Relaxed crystal structures

K2BeO2 (P21/c), relaxed in r2SCAN+rVV10:
{"group": "P2_1/c", "cell": {"a": 5.455, "b": 10.462, "c": 5.594, "beta": 103.44}, "sites": [["K", "4e", 0.1303, 0.3397, 0.1243], ["K", "4e", 0.5769, 0.3713, 0.7895], ["Be", "4e", 0.8364, 0.0476, 0.916], ["O", "4e", 0.0457, 0.0822, 0.1585], ["O", "4e", 0.609, 0.1186, 0.7862]]}

K6SbCl3 (Pmn21), relaxed in r2SCAN+rVV10:
{"group": "Pmn2_1", "cell": {"a": 11.286, "b": 8.562, "c": 7.708}, "sites": [["K", "2a", 0, 0.2049, 0.1035], ["K", "2a", 0, 0.6946, 0.3421], ["K", "4b", 0.1897, 0.0639, 0.6234], ["K", "4b", 0.1743, 0.5507, 0.753], ["Sb", "2a", 0, 0.8359, 0.9288], ["Cl", "2a", 0, 0.344, 0.491], ["Cl", "4b", 0.2578, 0.7381, 0.4488]]}
